Relaxed structures from a DFT study of gaseous IrMeCl2; name: dichloro(methyl)iridium

They can include metastable forms and fragments. An ion may have rearranged or come apart. Learned potentials proposed many of the starting structures.

The cation of IrMeCl2 (1 C, 2 Cl, 3 H and 1 Ir atoms, charge +1, quartet), relaxed in ωB97X-D3(BJ):
7
pbc="F F F"
Ir 0.061 0.67 0.996
C -0.061 -0.534 -0.653
H -0.844 -0.14 -1.297
H 0.912 -0.532 -1.14
H -0.317 -1.512 -0.232
Cl -1.933 1.487 0.971
Cl 2.183 0.561 1.354

The anion of IrMeCl2 (1 C, 2 Cl, 3 H and 1 Ir atoms, charge -1, doublet), relaxed in ωB97X-D3(BJ):
7
pbc="F F F"
Ir -0.088 0.503 1.163
C 0.045 -0.284 -0.681
H -0.843 -0.046 -1.275
H 0.936 0.108 -1.188
H 0.145 -1.374 -0.607
Cl -2.211 1.293 0.853
Cl 2.017 -0.2 1.735
